Relaxed crystal structures

ScPt5P (P4/mmm), relaxed in r2SCAN:
{"group": "P4/mmm", "cell": {"a": 3.964, "c": 6.921}, "sites": [["Pt", "1a", 0, 0, 0], ["Pt", "4i", 0, 0.5, 0.2922], ["Sc", "1c", 0.5, 0.5, 0], ["P", "1b", 0, 0, 0.5]]}

LuPt5P (P4/mmm), relaxed in r2SCAN:
{"group": "P4/mmm", "cell": {"a": 3.997, "c": 7.026}, "sites": [["Pt", "1a", 0, 0, 0], ["Pt", "4i", 0, 0.5, 0.2971], ["Lu", "1c", 0.5, 0.5, 0], ["P", "1b", 0, 0, 0.5]]}

Zr5PtP (Cc), relaxed in r2SCAN:
{"group": "Cc", "cell": {"a": 15.422, "b": 6.047, "c": 6.407, "beta": 96.29}, "sites": [["Zr", "4a", 0.098, 0.0836, 0.418], ["Zr", "4a", 0.9063, 0.9241, 0.5661], ["Zr", "4a", 0.2248, 0.6202, 0.2716], ["Zr", "4a", 0.7819, 0.3729, 0.7097], ["Zr", "4a", -0.0075, 0.6017, 0.2332], ["Pt", "4a", 0.1059, 0.336, 0.0722], ["P", "4a", 0.8794, 0.6866, 0.8984]]}

CePt5P (P4/mmm), relaxed in r2SCAN:
{"group": "P4/mmm", "cell": {"a": 4.056, "c": 7.169}, "sites": [["Pt", "1a", 0, 0, 0], ["Pt", "4i", 0, 0.5, 0.3024], ["Ce", "1c", 0.5, 0.5, 0], ["P", "1b", 0, 0, 0.5]]}

YPt5P (P4/mmm), relaxed in r2SCAN:
{"group": "P4/mmm", "cell": {"a": 4.017, "c": 7.094}, "sites": [["Pt", "1a", 0, 0, 0], ["Pt", "4i", 0, 0.5, 0.2998], ["Y", "1c", 0.5, 0.5, 0], ["P", "1b", 0, 0, 0.5]]}

Zr5AsP (Cc), relaxed in r2SCAN:
{"group": "Cc", "cell": {"a": 14.403, "b": 5.576, "c": 7.079, "beta": 95.26}, "sites": [["Zr", "4a", 0.098, 0.1319, 0.42], ["Zr", "4a", 0.9125, 0.8776, 0.5647], ["Zr", "4a", 0.2353, 0.6054, 0.2954], ["Zr", "4a", 0.7828, 0.3986, 0.6849], ["Zr", "4a", 0.0027, 0.6315, 0.239], ["As", "4a", 0.1135, 0.3285, 0.0649], ["P", "4a", 0.8995, 0.6756, 0.913]]}
